Relaxed structures: amorphous Ta70La30 oxide

A learned potential made each cell by melting and quenching, and DFT then relaxed it at 0 K.

A cell of the glass, with its volume free (La9O71Ta23), relaxed in r2SCAN+rVV10:
103
Lattice="11.4036 0 0 0 11.4036 0 0 0 11.4036" pbc="T T T"
O 8.438 4.828 0.033
O 6.32 9.913 0.047
La 10.679 6.232 0.18
O 5.96 7.228 0.492
Ta 4.777 9.035 0.635
O 1.816 2.821 0.684
Ta 7.406 3.373 0.697
Ta 2.601 6.169 0.857
O 3.655 10.522 0.871
Ta 10.671 10.789 1.241
Ta 3.683 3.164 1.273
O 1.193 10.981 1.315
O 3.634 7.57 1.412
O 10.397 9.012 1.391
O 8.73 11.265 1.375
La 7.878 8.873 1.559
O 5.77 3.697 1.663
O 1.102 6.328 1.936
O 8.441 2.563 2.125
O 3.42 4.823 2.249
O 3.544 1.627 2.317
O 10.037 5.267 2.313
O 7.696 6.732 2.487
O 5.444 8.956 2.577
Ta 2.719 11.272 2.571
O 10.564 0.441 2.985
Ta 8.563 0.898 3.042
O 2.659 9.334 3.121
La 5.602 5.632 3.175
O 6.754 0.914 3.63
Ta 9.121 6.12 3.594
O 1.504 0.455 3.817
O 10.391 7.718 3.777
O 8.574 10.215 3.828
O 4.305 11.074 3.806
Ta 4.263 9.061 4.173
O 7.741 4.825 4.299
La 1.466 7.115 4.319
O 0.795 5.062 4.581
O 4.324 7.185 4.553
O 9.22 1.321 4.822
O 8.053 7.734 4.899
Ta 9.49 8.979 4.904
Ta 11.324 0.689 4.96
O 0.125 2.51 4.973
O 4.606 4.555 4.996
Ta 5.743 0.257 5.127
O 11.133 10.08 5.273
O 9.786 5.675 5.441
O 5.585 9.729 5.48
O 2.73 9.18 5.624
O 4.589 1.382 5.891
Ta 0.062 4.171 5.998
Ta 8.036 4.931 6.224
O 1.324 0.255 6.293
Ta 4.375 5.767 6.347
O 6.425 5.999 6.342
O 7.194 0.435 6.404
O 2.556 6.155 6.365
O 0.329 7.993 6.43
O 7.193 3.269 6.638
O 9.611 3.521 6.567
Ta 8.528 1.837 6.715
Ta 1.316 9.713 6.822
O 9.318 8.797 6.865
O 10.27 0.796 6.957
O 1.427 3.5 7.058
La 7.006 8.212 7.162
O 4.611 7.625 7.284
La 2.89 1.653 7.47
O 11.338 5.544 7.473
Ta 10.331 7.167 7.597
O 8.653 6.175 7.665
O 2.997 10.628 7.922
O 4.32 4.905 8.101
O 2.059 8.456 8.307
Ta 4.002 9.029 8.341
O 5.657 9.936 8.321
O 0.167 10.39 8.347
O 8.533 1.592 8.56
O 5.128 2.173 8.672
La 1.888 5.724 8.717
Ta 10.168 0.264 8.911
O 6.606 7.091 9.17
O 8.703 10.586 9.22
O 2.636 3.351 9.295
O 10.769 7.459 9.307
La 6.671 0.297 9.566
Ta 4.638 3.665 9.648
O 1.913 0.968 9.769
O 10.85 1.897 9.79
O 3.944 8.792 10.239
Ta 1.116 2.698 10.338
O 0.403 4.478 10.28
La 1.687 10.202 10.307
O 6.213 4.49 10.438
Ta 7.11 6.349 10.726
O 1.673 6.913 10.801
O 10.81 10.965 10.781
O 7.348 1.915 11.079
O 3.563 4.833 11.123
O 4.479 2.394 11.15
O 8.598 7.42 11.201

A cell of the glass, with its volume free (La9O66Ta21), relaxed in r2SCAN+rVV10:
96
Lattice="10.9345 0 0 0 10.9345 0 0 0 10.9345" pbc="T T T"
O 2.319 7.168 0.139
O 1.517 10.346 0.182
O 10.536 1.573 0.32
O 7.729 1.349 0.407
O 6.787 6.254 0.353
O 4.782 1.332 0.598
O 1.153 3.789 0.597
O 8.534 4.429 0.831
O 7.163 8.56 0.945
O 3.825 9.746 0.878
La 6.341 3.278 1.168
O 0.088 8.445 1.219
Ta 2.093 8.933 1.361
La 6.219 10.574 1.57
O 2.409 1.468 1.718
Ta 0.631 2.341 1.713
La 2.432 5.349 1.861
Ta 6.706 7.108 2.2
O 4.263 3.792 2.359
O 10.823 5.586 2.362
O 8.779 6.846 2.461
O 4.852 7.052 2.476
O 9.983 3.103 2.632
O 1.8 7.36 2.722
Ta 8.966 4.808 2.822
Ta 10.654 7.448 2.828
O 6.933 5.295 2.957
O 2.032 9.737 3.022
O 8.006 0.39 3.176
O 1.631 3.41 3.175
O 10.888 1.084 3.268
O 7.763 3.083 3.414
O 7.005 8.635 3.447
Ta 3.278 2.487 3.451
O 4.8 10.05 3.546
O 9.771 9.086 3.634
Ta 9.132 1.719 3.928
O 5.261 1.908 3.862
La 3.798 7.999 4.433
O 2.938 0.897 4.493
O 9.382 5.046 4.581
Ta 8.203 9.711 4.558
O 0.019 7.199 4.747
Ta 4.898 0.316 4.947
La 5.901 4.185 4.944
La 0.828 10.53 4.867
O 3.47 3.554 5.041
O 2.74 6.023 5.065
O 9.449 0.173 5.251
O 5.747 6.694 5.505
O 6.711 10.873 5.508
O 9.078 2.601 5.761
O 8.104 8.475 5.972
O 1.927 8.71 5.98
Ta 10.213 6.178 6.115
O 4.359 9.744 6.236
O 0.55 4.818 6.44
Ta 2.57 4.799 6.405
O 8.285 5.925 6.516
O 4.496 1.321 6.677
Ta 6.924 7.135 6.862
O 6.753 3.505 7.129
O 4.431 4.785 7.051
O 1.956 0.165 7.178
O 2.081 3.023 7.338
Ta 8.53 2.88 7.526
Ta 2.832 9.305 7.457
O 10.481 7.272 7.561
O 3.959 7.701 7.749
Ta 3.064 1.578 7.976
O 6.61 8.618 8.096
La 6.053 10.886 8.054
O 2.191 5.635 8.238
O 7.785 1.4 8.516
O 9.071 4.457 8.467
O 6.501 6.047 8.484
O 10.062 2.138 8.667
Ta 5.401 4.257 8.667
O 4.671 2.526 8.837
O 1.923 8.455 8.918
O 3.731 10.761 9.035
La 0.582 3.952 9.248
Ta 3.243 6.885 9.356
O 8.375 7.354 9.665
La 10.608 8.151 9.749
O 2.275 1.823 9.767
O 4.159 5.127 9.839
O 9.357 10.21 9.812
O 6.899 3.906 9.872
Ta 6.576 8.109 10.038
Ta 9.093 1.035 10.083
Ta 8.35 5.432 10.114
O 4.774 7.671 10.196
O 6.296 9.998 10.155
O 10.231 5.76 10.264
Ta 3.19 0.492 10.927

A cell of the glass, with its volume free (La9O66Ta21), relaxed in r2SCAN+rVV10:
96
Lattice="11.1783 0 0 0 11.1783 0 0 0 11.1783" pbc="T T T"
O 7.914 8.762 0.05
O 10.803 9.409 0.207
Ta 2.66 1.67 0.74
O 0.917 1.059 0.902
O 10.441 3.314 0.857
O 9.175 0.901 1.019
O 4.75 9.157 1.047
Ta 3.154 8.043 1.149
Ta 5.386 11.07 1.167
La 5.359 3.914 1.362
O 1.035 7.435 1.395
O 3.741 6.25 1.55
O 2.066 9.613 1.722
O 3.575 0.28 1.827
O 7.343 6.706 1.898
Ta 7.703 8.576 1.875
O 5.864 1.56 1.983
Ta 10.525 1.622 2.03
O 3.048 2.941 2.034
Ta 0.174 9.206 1.992
La 0.264 5.263 2.074
O 6.86 10.337 2.236
O 9.454 8.656 2.425
O 7.34 3.724 2.831
O 11.13 10.993 2.863
O 0.559 3.03 3.031
O 9.498 5.569 3.208
O 5.513 5.469 3.332
O 2.326 5.076 3.444
Ta 7.666 5.463 3.372
O 3.494 8.036 3.354
O 9.474 1.785 3.624
Ta 3.825 6.218 3.604
La 7.198 1.301 3.745
O 0.711 8.615 3.863
La 2.761 10.302 3.927
O 7.029 8.311 3.957
Ta 2.239 3.101 4.092
O 1.941 1.283 4.448
O 4.97 11.114 4.433
O 4.054 3.244 4.634
O 0.953 6.385 5.224
O 9.541 8.041 5.237
La 10.844 0.811 5.287
O 7.52 5.586 5.269
O 8.534 10.652 5.291
Ta 7.825 8.891 5.481
O 4.083 6.281 5.557
Ta 0.159 8.075 5.626
O 1.346 3.837 5.684
O 4.282 8.955 6.019
O 6.41 1.234 6.123
O 0.735 9.852 6.135
Ta 4.937 10.872 6.28
O 3.105 11.098 6.554
La 4.647 4.05 6.67
O 6.575 9.833 6.726
O 9.257 1.525 6.774
O 9.959 5.08 6.811
Ta 0.786 5.277 6.852
O 7.747 7.616 6.953
Ta 8.23 5.734 7.065
Ta 3.707 7.489 7.104
Ta 7.855 0.47 7.23
O 0.832 1.069 7.363
O 0.133 7.199 7.435
O 6.971 4.376 7.492
O 2.488 5.918 7.54
O 3.031 2.833 7.652
Ta 1.667 10.518 7.908
O 2.486 8.725 7.97
O 5.213 0.384 8.199
O 5.093 7.198 8.213
O 8.494 10.157 8.316
O 0.62 4.045 8.468
Ta 1.669 2.261 8.712
O 7.648 1.425 8.881
O 5.365 3.215 8.865
O 0.2 9.87 8.866
O 7.893 6.171 8.954
La 6.945 8.412 9.131
O 2.345 0.472 9.313
Ta 5.832 1.465 9.617
Ta 6.902 4.348 9.567
O 10.971 1.971 9.672
O 8.847 3.971 9.696
La 0.674 7.705 9.878
La 9.721 11.139 10.137
Ta 10.584 3.8 10.191
O 2.217 2.92 10.489
O 2.825 7.919 10.535
O 5.95 5.383 10.712
O 0.032 5.519 10.724
O 6.344 11.017 10.684
O 6.763 2.883 10.855
O 4.408 1.413 10.981

A cell of the glass, with its volume free (La9O66Ta21), relaxed in r2SCAN+rVV10:
96
Lattice="10.9375 0 0 0 10.9375 0 0 0 10.9375" pbc="T T T"
O 4.126 0.495 0.143
Ta 3.03 2.063 0.257
O 1.427 5.293 0.3
Ta 10.494 5.43 0.357
O 4.861 9.065 0.403
O 0.986 2.424 0.451
La 7.9 2.707 0.593
O 9.833 0.811 0.696
O 1.145 10.857 0.973
O 4.39 3.077 1.074
O 2.093 8.286 1.061
O 7.172 9.196 1.145
Ta 6.124 7.513 1.208
O 6.599 0.747 1.325
O 4.908 5.871 1.388
O 7.538 6.564 1.815
O 10.145 9.185 2.02
Ta 0.386 1.6 2.088
O 10.091 5.274 2.158
Ta 1.139 9.339 2.235
O 2.545 1.64 2.26
O 6.927 3.827 2.354
O 9.564 2.31 2.51
Ta 5.151 4.243 2.542
La 8.475 10.803 2.593
La 4.648 0.369 2.836
La 3.041 6.814 2.883
O 2.855 4.404 2.978
O 5.247 8.003 2.964
La 9.174 7.403 3.12
O 2.79 9.611 3.342
O 0.772 7.745 3.415
O 0.352 0.075 3.462
O 4.631 2.621 3.662
O 0.785 2.702 3.712
O 7.491 9.11 3.882
O 6.746 0.935 3.97
Ta 2.722 2.862 4.018
O 4.975 5.408 4.031
La 9.68 3.888 4.337
Ta 6.016 8.362 4.735
O 5.146 10.135 4.893
O 2.923 0.821 5.005
O 9.201 0.788 4.979
O 10.075 6.187 4.983
O 2.062 6.286 5.106
O 7.236 6.728 5.154
O 9.89 8.938 5.243
Ta 10.738 10.602 5.316
O 7.74 3.187 5.363
Ta 0.582 7.343 5.404
O 4.122 7.978 5.475
O 1.424 9.217 5.533
Ta 3.271 9.879 5.523
Ta 7.387 1.426 5.603
O 2.821 3.466 5.783
La 4.108 5.518 6.199
O 10.391 3.426 6.545
O 6.692 8.633 6.649
O 0.464 0.479 6.811
O 5.864 1.733 6.858
Ta 7.789 6.798 6.989
O 7.934 0.161 7.138
O 0.103 7.513 7.244
O 3.231 10.287 7.338
La 2.31 1.751 7.398
O 8.822 5.395 7.577
O 2.415 5.658 7.684
O 6.156 6.318 7.777
O 5.089 4.112 8.036
O 8.117 2.997 8.221
O 8.621 8.126 8.218
Ta 7.364 9.703 8.169
Ta 10.01 3.793 8.272
Ta 6.329 2.681 8.444
O 1.005 3.45 8.596
O 5.607 9.841 8.937
O 10.17 1.801 9.041
O 0.005 5.581 9.074
Ta 10.776 7.779 9.096
Ta 2.01 4.976 9.311
O 1.615 7.633 9.445
O 10.792 9.713 9.424
Ta 5.537 5.533 9.506
O 1.945 0.749 9.623
O 3.105 3.252 9.71
O 6.26 1.402 9.789
La 3.066 9.44 9.836
O 3.774 5.849 9.869
O 7.907 10.275 9.913
Ta 0.051 0.561 10.107
O 6.483 4.056 10.152
O 6.374 7.044 10.258
O 9.492 4.059 10.465
O 9.973 7.184 10.815
Ta 6.178 10.456 10.825
